Relaxed point defects in Tm2TiO5 (Pnma)

Each is one defect in a periodic cell, named by the atoms that it adds and removes. Nearby atoms may have rearranged, and its site needn't be the most stable one. Unless it was free, the lattice is the bulk crystal's, which may come from another functional.

One Tm vacancy (O60Ti12Tm23, charge +3), loosely relaxed in r2SCAN:
95
Lattice="10.1788 0 0 0 10.8595 0 0 0 11.119" pbc="T T T"
O 2.246 0.892 0.38
O 2.265 4.416 0.439
O 2.302 8.199 0.547
Tm 3.728 2.686 0.553
Tm 3.699 6.353 0.653
Tm 3.74 9.966 0.668
O 5.013 0.919 1.172
O 4.97 4.543 1.173
O 5.008 8.162 1.244
O 7.834 0.942 1.299
Ti 8.391 2.797 1.32
O 7.717 4.589 1.284
Ti 8.462 6.381 1.335
O 7.752 8.156 1.323
Ti 8.424 9.964 1.345
O 10.143 2.888 1.638
O 0.018 9.948 1.62
O 0.023 6.394 1.777
Tm 1.044 0.997 2.178
O 2.493 2.656 2.501
Tm 1.2 4.615 2.474
O 2.527 6.51 2.632
Tm 1.195 8.283 2.572
O 2.462 10.317 2.841
O 7.556 2.771 2.985
Tm 6.285 4.611 3.05
O 7.626 6.377 3.044
O 7.573 9.982 3.043
Tm 6.294 0.932 3.065
Tm 6.318 8.19 3.114
O 5.116 2.796 3.728
O 5.101 6.424 3.907
O 9.872 0.917 3.966
O 4.96 10.134 3.99
Ti 3.407 2.939 4.056
O 2.743 4.659 4.258
Ti 3.388 6.553 4.294
O 0.01 4.461 4.443
O 0.003 8.142 4.389
Ti 3.283 10.236 4.501
O 2.776 8.433 4.592
Tm 8.733 2.72 4.788
O 2.71 1.36 4.869
Tm 8.818 6.369 4.926
O 7.376 4.523 5.037
Tm 8.835 9.986 5.036
O 7.263 0.986 5.051
O 7.426 8.164 5.075
O 10.046 1.051 5.463
O 2.824 2.467 5.873
Tm 1.474 4.715 6.126
O 2.821 6.359 6.079
Tm 1.276 8.164 6.365
O 2.637 10.336 6.593
O 0.123 6.272 6.732
O 7.587 6.312 6.842
Ti 6.889 0.937 6.879
O 7.893 2.751 6.864
Ti 6.935 4.494 6.867
Ti 6.871 8.124 6.875
O 9.882 9.398 6.866
O 7.35 9.993 6.879
O 5.176 4.396 7.226
O 5.117 8.056 7.222
O 5.154 0.9 7.325
O 2.526 0.581 7.632
Tm 4.002 2.64 7.978
O 2.63 4.441 7.984
Tm 3.938 6.286 8.063
O 2.658 8.081 8.149
Tm 4.099 9.81 8.155
O 7.641 0.919 8.641
O 7.644 4.536 8.636
O 7.611 8.121 8.62
Tm 8.974 6.346 8.655
Tm 8.916 9.911 8.675
Tm 8.875 2.695 8.857
O 0.07 4.44 9.276
O 0.007 0.865 9.423
O 0.039 8.106 9.479
O 2.436 2.53 9.568
Ti 1.749 0.774 9.664
Ti 1.79 4.44 9.722
O 2.405 6.256 9.838
Ti 1.771 8.098 9.84
O 2.515 9.92 9.795
O 5.116 2.726 9.912
O 5.124 6.366 9.984
O 5.167 9.938 10.057
Tm 6.467 0.886 10.535
Tm 6.425 4.586 10.507
O 7.788 2.749 10.65
O 7.921 6.35 10.637
Tm 6.489 8.131 10.564
O 7.844 9.952 10.676

One Tm vacancy (O60Ti12Tm23, charge +2, atomic moments summing to 2.5 μB), loosely relaxed in r2SCAN:
95
Lattice="10.1788 0 0 0 10.8595 0 0 0 11.119" pbc="T T T"
O 2.325 0.935 0.469
O 2.238 4.555 0.525
O 2.273 8.144 0.52
Tm 3.718 2.747 0.607
Tm 3.688 6.364 0.634
Tm 3.723 9.948 0.603
O 5.018 0.916 1.183
O 4.994 4.562 1.192
O 5.032 8.148 1.181
O 7.767 0.924 1.31
O 7.751 4.539 1.296
Ti 8.451 6.343 1.332
O 7.792 8.153 1.301
Ti 8.453 9.973 1.333
Ti 8.422 2.733 1.353
O 0.018 10.008 1.738
O 10.152 2.727 1.809
O 0.007 6.319 1.76
Tm 1.324 0.916 2.346
O 2.542 2.76 2.538
Tm 1.215 4.543 2.525
Tm 1.176 8.164 2.505
O 2.547 9.945 2.514
O 2.522 6.364 2.615
O 7.527 2.746 3.003
O 7.606 6.334 3.03
O 7.622 9.962 3.033
Tm 6.275 0.893 3.062
Tm 6.234 4.567 3.059
Tm 6.31 8.16 3.05
O 5.101 9.96 3.807
O 5.08 2.71 3.862
O 5.101 6.387 3.876
O 10.067 0.994 4.243
Ti 3.35 2.681 4.23
Ti 3.372 10.009 4.194
O 2.741 0.913 4.257
Ti 3.381 6.397 4.286
O 2.751 4.539 4.36
O 10.099 8.113 4.361
O 2.691 8.217 4.365
O 10.151 4.474 4.512
Tm 8.672 2.806 4.801
Tm 8.777 6.344 4.938
O 7.421 0.939 5.044
O 7.331 4.526 5.046
Tm 8.708 9.851 5.008
O 7.37 8.134 5.076
O 0.206 1.32 5.522
O 2.73 2.807 6.09
O 2.8 6.38 6.095
O 2.876 9.91 6.078
Tm 1.459 4.743 6.217
Tm 1.276 8.196 6.238
O 0.054 6.346 6.743
O 9.982 9.628 6.766
Ti 6.884 0.964 6.868
O 7.874 2.764 6.852
Ti 6.874 4.523 6.899
O 7.517 6.323 6.855
Ti 6.798 8.145 6.902
O 7.363 9.985 6.858
O 5.152 1.033 7.21
O 5.133 4.504 7.253
O 5.066 8.134 7.261
O 2.708 0.923 8.142
Tm 3.914 2.728 8.098
O 2.602 4.555 8.097
Tm 3.901 6.369 8.092
O 2.57 8.173 8.111
Tm 3.915 9.985 8.094
O 7.609 0.929 8.619
O 7.606 4.533 8.643
O 7.619 8.147 8.597
Tm 8.937 9.96 8.639
Tm 8.946 6.354 8.653
Tm 8.872 2.706 8.858
O 0.013 0.946 9.339
O 0.025 4.488 9.264
O 10.158 8.141 9.449
Ti 1.765 0.923 9.725
O 2.407 2.756 9.841
Ti 1.739 4.545 9.806
O 2.412 6.347 9.839
Ti 1.719 8.162 9.816
O 2.408 9.963 9.852
O 5.145 2.742 9.974
O 5.139 6.356 9.973
O 5.154 9.959 9.96
Tm 6.436 0.894 10.531
Tm 6.43 4.573 10.531
Tm 6.482 8.153 10.527
O 7.898 6.343 10.635
O 7.876 9.972 10.649
O 7.839 2.726 10.668

One Tm vacancy (O60Ti12Tm23, charge +3), loosely relaxed in HSE06:
95
Lattice="10.1788 0 0 0 10.8595 0 0 0 11.119" pbc="T T T"
O 2.235 0.89 0.378
O 2.26 4.411 0.424
Tm 3.728 2.687 0.545
O 2.299 8.193 0.536
Tm 3.7 6.356 0.642
Tm 3.741 9.962 0.66
O 5.01 0.916 1.165
O 4.969 4.548 1.167
O 5.012 8.163 1.238
O 7.829 0.946 1.307
Ti 8.385 2.796 1.329
O 7.717 4.589 1.291
Ti 8.455 6.38 1.339
O 7.759 8.156 1.328
Ti 8.413 9.97 1.352
O 10.173 9.958 1.639
O 10.125 2.885 1.651
O 0.005 6.389 1.77
Tm 1.042 0.997 2.186
O 2.489 2.663 2.494
Tm 1.193 4.613 2.473
O 2.516 6.511 2.636
Tm 1.186 8.278 2.568
O 2.457 10.311 2.841
O 7.552 2.772 2.986
O 7.621 6.378 3.042
O 7.556 9.983 3.037
Tm 6.293 0.936 3.069
Tm 6.286 4.61 3.051
Tm 6.323 8.182 3.112
O 5.102 2.801 3.707
O 5.08 6.429 3.899
O 9.867 0.915 3.974
Ti 3.405 2.937 4.041
O 4.937 10.144 3.991
O 2.747 4.653 4.251
Ti 3.381 6.547 4.288
O 0.006 8.146 4.393
O 0.011 4.46 4.453
Ti 3.278 10.226 4.49
O 2.784 8.434 4.587
Tm 8.724 2.722 4.791
O 2.723 1.37 4.865
Tm 8.816 6.373 4.935
O 7.374 4.531 5.049
Tm 8.828 9.987 5.039
O 7.266 0.987 5.062
O 7.418 8.162 5.088
O 10.042 1.062 5.431
O 2.832 2.45 5.843
Tm 1.477 4.719 6.12
O 2.824 6.358 6.07
Tm 1.279 8.162 6.361
O 2.644 10.339 6.6
O 0.121 6.271 6.727
Ti 6.894 0.936 6.886
O 7.894 2.755 6.871
Ti 6.941 4.497 6.877
O 7.586 6.312 6.855
Ti 6.876 8.129 6.885
O 9.877 9.395 6.863
O 7.352 9.997 6.886
O 5.197 4.393 7.231
O 5.137 8.059 7.236
O 5.175 0.905 7.325
O 2.546 0.56 7.619
Tm 4.008 2.636 7.975
O 2.638 4.44 7.987
Tm 3.936 6.289 8.066
O 2.662 8.08 8.157
Tm 4.094 9.81 8.162
O 7.648 0.92 8.64
O 7.654 4.538 8.639
O 7.623 8.125 8.62
Tm 8.974 6.348 8.658
Tm 8.919 9.912 8.678
Tm 8.873 2.696 8.862
O 0.093 4.431 9.263
O 0.027 0.862 9.424
O 0.057 8.106 9.476
O 2.442 2.52 9.557
Ti 1.754 0.773 9.672
Ti 1.799 4.437 9.712
O 2.397 6.253 9.83
Ti 1.776 8.096 9.836
O 2.51 9.923 9.796
O 5.116 2.727 9.914
O 5.122 6.363 9.986
O 5.169 9.942 10.06
Tm 6.466 0.887 10.54
Tm 6.425 4.586 10.512
O 7.92 6.35 10.646
Tm 6.489 8.134 10.568
O 7.795 2.75 10.661
O 7.845 9.956 10.689

One Tm vacancy (O60Ti12Tm23, atomic moments summing to 0.8 μB), loosely relaxed in HSE06:
95
Lattice="10.1788 0 0 0 10.8595 0 0 0 11.119" pbc="T T T"
O 2.342 0.937 0.456
O 2.261 4.549 0.501
O 2.288 8.152 0.495
Tm 3.705 2.753 0.612
Tm 3.688 6.367 0.625
Tm 3.704 9.942 0.614
O 5.012 0.915 1.196
O 5 4.563 1.187
O 5.042 8.155 1.174
O 7.723 0.925 1.329
O 7.725 4.531 1.309
Ti 8.425 6.34 1.342
O 7.782 8.158 1.317
Ti 8.396 2.723 1.37
Ti 8.43 9.985 1.352
O 10.145 6.313 1.72
O 10.156 10.031 1.728
O 10.112 2.721 1.781
Tm 1.39 0.914 2.369
O 2.523 2.776 2.53
Tm 1.231 4.541 2.491
O 2.5 6.372 2.503
Tm 1.193 8.177 2.479
O 2.529 9.936 2.511
O 7.508 2.741 3.02
O 7.6 6.332 3.043
O 7.6 9.969 3.05
Tm 6.222 0.891 3.106
Tm 6.214 4.569 3.074
Tm 6.294 8.162 3.069
O 5.059 6.398 3.813
O 5.062 2.745 3.908
O 5.085 9.937 3.872
O 2.795 0.918 4.162
O 10.061 1.035 4.234
O 2.672 4.612 4.22
Ti 3.335 6.415 4.198
O 2.583 8.159 4.233
Ti 3.327 2.698 4.308
O 10.065 8.122 4.347
Ti 3.349 9.998 4.3
O 10.128 4.465 4.507
Tm 8.654 2.825 4.813
Tm 8.819 6.345 4.966
Tm 8.708 9.815 5.027
O 7.429 0.938 5.074
O 7.324 4.536 5.071
O 7.362 8.122 5.104
O 0.222 1.359 5.492
O 2.847 2.896 6.063
Tm 1.569 4.7 6.128
O 2.872 6.383 6.052
O 2.967 9.815 6.059
Tm 1.375 8.203 6.194
O 0.091 6.308 6.74
O 9.958 9.532 6.783
Ti 6.895 0.966 6.885
O 7.876 2.772 6.875
Ti 6.891 4.538 6.927
O 7.552 6.319 6.88
Ti 6.821 8.139 6.934
O 7.347 9.982 6.881
O 5.183 1.059 7.209
O 5.178 4.542 7.3
O 5.12 8.1 7.327
Tm 3.863 2.739 8.019
Tm 3.865 9.972 8.023
O 2.579 4.578 8.105
Tm 3.892 6.367 8.092
O 2.562 8.149 8.124
O 2.749 0.923 8.213
O 7.626 0.925 8.627
O 7.65 8.143 8.612
Tm 8.958 9.95 8.65
O 7.638 4.536 8.654
Tm 8.987 6.35 8.652
Tm 8.883 2.703 8.881
O 0.037 0.95 9.305
O 0.018 4.49 9.354
O 10.166 8.131 9.49
Ti 1.78 0.919 9.727
O 2.386 2.768 9.831
Ti 1.741 4.543 9.804
O 2.416 6.347 9.849
Ti 1.723 8.156 9.818
O 2.369 9.951 9.844
O 5.138 2.747 9.981
O 5.143 6.352 9.972
O 5.144 9.961 9.964
Tm 6.405 0.89 10.536
Tm 6.421 4.567 10.533
Tm 6.477 8.162 10.534
O 7.887 6.342 10.649
O 7.838 2.719 10.679
O 7.868 9.978 10.669

One Tm vacancy (O60Ti12Tm23, charge -2, atomic moments summing to 0.8 μB), relaxed in HSE06:
95
Lattice="10.1788 0 0 0 10.8595 0 0 0 11.119" pbc="T T T"
O 2.368 0.904 0.461
O 2.323 4.537 0.495
O 2.323 8.134 0.496
Tm 3.723 2.726 0.611
Tm 3.715 6.335 0.623
Tm 3.724 9.944 0.611
O 5.066 0.904 1.174
O 5.054 4.531 1.173
O 5.054 8.14 1.174
O 7.771 0.905 1.298
Ti 8.446 2.712 1.317
O 7.769 4.523 1.288
Ti 8.439 6.335 1.308
O 7.77 8.147 1.288
Ti 8.446 9.958 1.318
O 10.177 2.701 1.655
O 10.165 6.333 1.657
O 10.177 9.971 1.655
Tm 1.35 0.905 2.386
O 2.532 2.74 2.512
Tm 1.228 4.522 2.475
O 2.511 6.334 2.51
Tm 1.228 8.148 2.475
O 2.532 9.93 2.512
O 7.627 2.723 3.026
O 7.607 6.335 3.013
O 7.627 9.947 3.026
Tm 6.315 0.905 3.091
Tm 6.298 4.521 3.071
Tm 6.298 8.15 3.071
O 5.062 6.333 3.836
O 5.087 2.707 3.855
O 5.087 9.965 3.856
O 2.705 0.905 4.196
O 10.011 0.902 4.18
O 2.632 4.542 4.222
Ti 3.329 6.334 4.233
O 2.633 8.127 4.222
Ti 3.346 2.679 4.291
O 10.096 4.552 4.322
O 10.097 8.119 4.321
Ti 3.346 9.991 4.292
Tm 8.824 6.335 4.938
Tm 8.766 2.822 5.016
Tm 8.767 9.847 5.017
O 7.463 0.905 5.078
O 7.359 4.549 5.072
O 7.358 8.123 5.072
O 2.979 2.882 6.048
O 2.841 6.333 6.049
O 2.977 9.788 6.048
Tm 1.389 4.51 6.165
Tm 1.39 8.157 6.165
O 0.083 6.332 6.714
O 10.021 3.107 6.76
O 10.018 9.553 6.761
Ti 6.816 0.905 6.875
O 7.389 2.732 6.86
Ti 6.82 4.549 6.908
O 7.549 6.335 6.852
Ti 6.82 8.122 6.908
O 7.389 9.938 6.86
O 5.105 0.904 7.247
O 5.116 4.59 7.326
O 5.116 8.083 7.325
Tm 3.841 2.707 8.024
Tm 3.841 9.962 8.024
O 2.537 4.539 8.113
Tm 3.848 6.335 8.063
O 2.537 8.132 8.112
O 2.699 0.905 8.207
O 7.671 0.905 8.559
Tm 8.976 2.731 8.613
O 7.662 4.541 8.594
Tm 8.997 6.336 8.615
O 7.661 8.13 8.595
Tm 8.976 9.938 8.614
O 0.023 0.903 9.356
O 10.173 4.551 9.49
O 10.173 8.122 9.492
Ti 1.762 0.904 9.745
O 2.381 2.741 9.849
Ti 1.729 4.531 9.818
O 2.42 6.335 9.848
Ti 1.73 8.139 9.818
O 2.383 9.928 9.849
O 5.15 2.724 9.956
O 5.143 6.334 9.965
O 5.151 9.947 9.956
Tm 6.472 0.905 10.497
Tm 6.472 4.526 10.5
Tm 6.472 8.145 10.501
O 7.877 2.712 10.632
O 7.881 6.335 10.624
O 7.876 9.959 10.632

One Tm vacancy (O60Ti12Tm23, charge -3), relaxed in HSE06:
95
Lattice="10.1788 0 0 0 10.8595 0 0 0 11.119" pbc="T T T"
O 2.326 0.904 0.493
O 2.323 4.538 0.504
O 2.323 8.132 0.505
Tm 3.689 2.707 0.641
Tm 3.722 6.335 0.63
Tm 3.69 9.962 0.641
O 5.047 0.904 1.176
O 5.048 4.531 1.174
O 5.048 8.139 1.174
O 7.759 0.905 1.279
Ti 8.44 2.712 1.309
O 7.761 4.529 1.276
Ti 8.437 6.334 1.297
O 7.762 8.141 1.276
Ti 8.44 9.957 1.309
O 10.168 2.736 1.629
O 10.163 6.333 1.645
O 10.169 9.933 1.629
Tm 1.231 0.904 2.547
O 2.491 2.73 2.547
Tm 1.224 4.524 2.482
O 2.516 6.334 2.511
Tm 1.224 8.144 2.482
O 2.491 9.938 2.547
O 7.613 2.724 3.006
O 7.621 6.334 3.009
O 7.613 9.945 3.006
Tm 6.313 0.904 3.088
Tm 6.313 4.518 3.077
Tm 6.313 8.151 3.077
O 5.094 2.734 3.833
O 5.07 6.333 3.839
O 5.094 9.935 3.833
O 9.945 0.903 4.148
O 2.832 0.905 4.205
O 2.638 4.553 4.228
Ti 3.336 6.334 4.237
O 2.639 8.117 4.227
Ti 3.362 2.687 4.295
O 10.111 4.546 4.315
O 10.111 8.125 4.314
Ti 3.362 9.983 4.295
Tm 8.865 2.691 4.95
Tm 8.821 6.335 4.938
Tm 8.865 9.977 4.95
O 7.365 0.904 5.077
O 7.376 4.534 5.058
O 7.375 8.137 5.058
O 2.987 2.891 6.056
O 2.852 6.333 6.056
O 2.986 9.778 6.055
Tm 1.386 4.507 6.165
Tm 1.386 8.16 6.165
O 0.09 6.333 6.714
O 10.035 3.107 6.766
O 7.554 6.335 6.84
O 10.032 9.555 6.767
Ti 6.803 0.905 6.879
O 7.415 2.713 6.859
Ti 6.844 4.527 6.874
Ti 6.844 8.144 6.875
O 7.415 9.958 6.859
O 5.092 0.904 7.273
O 5.135 4.58 7.309
O 5.135 8.094 7.309
Tm 3.835 2.704 8.035
Tm 3.835 9.965 8.035
O 2.545 4.544 8.121
Tm 3.866 6.335 8.053
O 2.544 8.127 8.12
O 2.696 0.905 8.241
O 7.668 0.905 8.571
Tm 8.973 2.731 8.601
O 7.666 4.54 8.584
Tm 8.987 6.336 8.604
O 7.665 8.132 8.585
Tm 8.973 9.939 8.601
O 0.013 0.903 9.375
O 10.177 4.56 9.492
O 10.177 8.114 9.493
Ti 1.748 0.904 9.787
Ti 1.732 4.534 9.825
Ti 1.732 8.136 9.825
O 2.372 2.744 9.864
O 2.433 6.335 9.855
O 2.373 9.925 9.864
O 5.134 2.723 9.968
O 5.145 6.334 9.959
O 5.134 9.948 9.968
Tm 6.461 0.905 10.494
Tm 6.464 4.52 10.494
Tm 6.464 8.15 10.494
O 7.862 2.717 10.623
O 7.876 6.335 10.613
O 7.861 9.954 10.624

One Tm vacancy (O60Ti12Tm23, charge -1, atomic moments summing to 1.6 μB), loosely relaxed in HSE06:
95
Lattice="10.1788 0 0 0 10.8595 0 0 0 11.119" pbc="T T T"
O 2.344 0.904 0.454
O 2.323 4.52 0.517
O 2.321 8.148 0.513
Tm 3.727 2.713 0.615
Tm 3.715 6.335 0.633
Tm 3.725 9.954 0.612
O 5.069 0.902 1.181
O 5.048 4.523 1.182
O 5.048 8.148 1.181
O 7.794 0.905 1.291
Ti 8.441 2.722 1.3
O 7.772 4.527 1.279
Ti 8.45 6.334 1.301
O 7.773 8.141 1.278
Ti 8.44 9.947 1.3
O 0.005 2.717 1.619
O 0.004 9.951 1.619
O 0 6.33 1.666
Tm 1.221 0.902 2.302
Tm 1.225 4.518 2.48
O 2.513 6.333 2.532
Tm 1.224 8.147 2.477
O 2.526 2.638 2.568
O 2.524 10.021 2.558
O 7.638 2.723 3.014
O 7.62 6.333 3.004
O 7.638 9.946 3.014
Tm 6.346 0.905 3.088
Tm 6.316 4.525 3.068
Tm 6.317 8.143 3.066
O 5.078 6.332 3.844
O 5.11 2.716 3.878
O 5.109 9.954 3.868
O 10.001 0.902 4.173
O 2.671 4.529 4.225
Ti 3.351 6.333 4.239
O 2.672 8.138 4.227
O 2.702 0.899 4.307
Ti 3.381 2.747 4.301
O 10.116 4.551 4.321
O 10.117 8.12 4.318
Ti 3.379 9.92 4.286
Tm 8.819 6.336 4.935
Tm 8.769 2.817 5.021
Tm 8.768 9.852 5.021
O 7.474 0.905 5.073
O 7.374 4.549 5.068
O 7.371 8.123 5.067
O 2.942 2.803 6.045
O 2.835 6.332 6.038
O 2.931 9.886 6.034
Tm 1.361 4.517 6.173
Tm 1.357 8.152 6.17
O 0.089 6.334 6.713
O 10.022 3.105 6.764
O 7.549 6.335 6.85
O 10.02 9.562 6.763
Ti 6.816 0.905 6.874
O 7.385 2.731 6.857
Ti 6.818 4.548 6.9
Ti 6.817 8.123 6.899
O 7.384 9.939 6.857
O 5.104 0.905 7.249
O 5.104 4.582 7.299
O 5.102 8.094 7.294
Tm 3.853 2.704 8.048
Tm 3.852 9.968 8.044
O 2.536 4.533 8.107
Tm 3.848 6.336 8.056
O 2.536 8.139 8.102
O 2.702 0.907 8.206
O 7.665 0.905 8.56
Tm 8.97 2.731 8.613
O 7.65 4.54 8.593
Tm 8.984 6.336 8.619
O 7.648 8.13 8.593
Tm 8.97 9.939 8.612
O 0.014 0.903 9.359
O 10.176 4.55 9.494
O 10.176 8.123 9.494
Ti 1.753 0.905 9.735
Ti 1.73 4.528 9.823
Ti 1.73 8.143 9.821
O 2.38 2.741 9.854
O 2.418 6.335 9.858
O 2.382 9.929 9.851
O 5.139 2.72 9.964
O 5.137 6.333 9.965
O 5.139 9.952 9.959
Tm 6.472 0.906 10.492
Tm 6.465 4.53 10.498
Tm 6.465 8.138 10.497
O 7.865 2.713 10.627
O 7.883 6.334 10.621
O 7.863 9.958 10.627

One Tm vacancy (O60Ti12Tm23, charge +2, atomic moments summing to 2.5 μB), loosely relaxed in HSE06:
95
Lattice="10.1788 0 0 0 10.8595 0 0 0 11.119" pbc="T T T"
O 2.329 0.933 0.457
O 2.24 4.559 0.513
O 2.276 8.141 0.509
Tm 3.721 2.747 0.597
Tm 3.686 6.364 0.627
Tm 3.723 9.945 0.593
O 5.023 0.912 1.182
O 4.995 4.564 1.187
O 5.035 8.15 1.179
O 7.772 0.923 1.322
O 7.747 4.539 1.304
Ti 8.441 6.342 1.338
O 7.792 8.15 1.311
Ti 8.445 9.969 1.343
Ti 8.415 2.734 1.36
O 10.176 10.009 1.737
O 10.134 2.731 1.795
O 10.164 6.317 1.75
Tm 1.321 0.916 2.324
O 2.53 2.764 2.518
Tm 1.21 4.549 2.516
Tm 1.179 8.16 2.502
O 2.533 9.948 2.501
O 2.509 6.361 2.614
O 7.523 2.748 3.004
O 7.599 6.334 3.032
O 7.611 9.958 3.035
Tm 6.28 0.892 3.063
Tm 6.232 4.573 3.055
Tm 6.303 8.155 3.052
O 5.059 2.716 3.827
O 5.078 9.965 3.796
O 5.072 6.385 3.866
O 2.752 0.92 4.234
Ti 3.348 2.684 4.187
Ti 3.363 10.017 4.165
O 10.074 1.022 4.254
Ti 3.366 6.4 4.275
O 2.746 4.529 4.36
O 10.096 8.115 4.362
O 2.692 8.226 4.359
O 10.139 4.476 4.513
Tm 8.653 2.817 4.81
Tm 8.774 6.349 4.948
Tm 8.693 9.835 5.024
O 7.424 0.939 5.06
O 7.322 4.532 5.058
O 7.356 8.129 5.09
O 0.228 1.376 5.503
O 2.776 2.79 6.076
O 2.795 6.377 6.082
O 2.884 9.927 6.067
Tm 1.458 4.745 6.202
Tm 1.263 8.178 6.234
O 0.057 6.331 6.741
O 9.95 9.58 6.774
Ti 6.89 0.964 6.882
O 7.87 2.768 6.865
Ti 6.88 4.529 6.915
O 7.519 6.32 6.869
Ti 6.802 8.145 6.918
O 7.341 9.984 6.87
O 5.177 1.047 7.226
O 5.155 4.509 7.269
O 5.084 8.129 7.273
Tm 3.931 2.731 8.116
O 2.597 4.546 8.089
Tm 3.892 6.37 8.087
O 2.571 8.176 8.109
Tm 3.919 9.979 8.112
O 2.742 0.925 8.165
O 7.626 0.925 8.623
O 7.62 4.534 8.648
O 7.625 8.146 8.603
Tm 8.944 9.951 8.646
Tm 8.949 6.355 8.661
Tm 8.877 2.704 8.868
O 0.042 0.948 9.319
O 0.04 4.485 9.28
O 10.177 8.135 9.462
Ti 1.781 0.92 9.714
O 2.415 2.76 9.839
Ti 1.746 4.542 9.799
O 2.41 6.343 9.826
Ti 1.727 8.156 9.812
O 2.404 9.958 9.845
O 5.151 2.744 9.98
O 5.134 6.351 9.975
O 5.155 9.962 9.963
Tm 6.442 0.89 10.543
Tm 6.433 4.576 10.538
Tm 6.482 8.15 10.537
O 7.897 6.342 10.647
O 7.846 2.724 10.68
O 7.874 9.971 10.667

Ti in place of one O atom (O59Ti13Tm24), relaxed in r2SCAN:
96
Lattice="10.1788 0 0 0 10.8595 0 0 0 11.119" pbc="T T T"
O 2.293 0.905 0.481
O 2.279 4.544 0.5
O 2.277 8.127 0.5
Tm 3.691 2.706 0.601
Tm 3.685 6.335 0.642
Tm 3.691 9.965 0.601
O 5.051 0.905 1.15
O 7.822 0.905 1.248
O 5.003 4.494 1.207
O 5.003 8.176 1.207
Ti 8.432 2.736 1.288
O 7.72 4.538 1.27
Ti 8.408 6.335 1.293
O 7.72 8.132 1.269
Ti 8.432 9.934 1.287
O 10.165 2.747 1.666
O 10.145 6.335 1.693
O 10.164 9.922 1.668
Tm 1.169 0.906 2.448
O 2.478 2.677 2.466
Tm 1.183 4.541 2.482
O 2.5 6.336 2.533
Tm 1.183 8.129 2.483
O 2.478 9.994 2.467
Tm 6.359 0.905 3.031
O 7.616 2.738 2.999
O 7.56 6.335 3.006
O 7.615 9.931 2.999
Tm 6.277 4.524 3.084
Tm 6.277 8.145 3.083
O 5.056 6.334 3.861
O 5.127 2.453 4.044
O 5.126 10.22 4.046
Ti 3.291 2.764 4.143
Ti 3.29 9.908 4.144
O 2.55 4.566 4.319
Ti 3.3 6.335 4.276
O 2.553 8.105 4.32
O 10.174 0.907 4.377
O 10.064 4.546 4.365
O 10.065 8.123 4.367
Tm 8.805 2.738 4.915
Tm 8.77 6.334 4.912
Tm 8.805 9.932 4.914
O 7.345 4.522 5.044
O 7.345 8.148 5.044
O 7.499 0.905 5.051
Ti 4.248 0.905 5.334
O 2.914 2.491 6.055
O 2.797 6.335 6.116
O 2.916 10.183 6.056
Tm 1.288 0.905 6.236
Tm 1.35 4.546 6.185
Tm 1.349 8.123 6.186
O 0.069 2.746 6.727
O 0.056 6.335 6.712
O 0.069 9.924 6.727
O 7.539 2.734 6.834
O 7.501 6.335 6.827
O 7.539 9.935 6.834
Ti 6.909 0.905 6.858
Ti 6.81 4.525 6.866
Ti 6.811 8.144 6.865
O 5.118 0.906 7.225
O 5.076 4.525 7.282
O 5.077 8.147 7.283
Tm 3.854 2.734 8.085
O 2.54 4.506 8.084
Tm 3.859 6.336 8.051
O 2.541 8.166 8.084
Tm 3.855 9.938 8.085
O 2.587 0.906 8.153
O 7.663 0.904 8.592
Tm 8.956 2.73 8.632
O 7.628 4.533 8.578
Tm 8.939 6.335 8.622
O 7.628 8.136 8.578
Tm 8.956 9.939 8.632
O 10.163 0.905 9.372
O 10.156 4.539 9.411
O 10.156 8.131 9.41
Ti 1.716 0.906 9.81
O 2.385 2.729 9.847
Ti 1.715 4.534 9.808
O 2.408 6.336 9.817
Ti 1.715 8.137 9.808
O 2.386 9.942 9.847
O 5.135 2.713 9.936
O 5.135 9.957 9.937
O 5.127 6.335 9.97
Tm 6.47 0.905 10.495
Tm 6.439 4.527 10.493
Tm 6.44 8.143 10.492
O 7.865 2.732 10.597
O 7.867 6.335 10.598
O 7.865 9.938 10.597
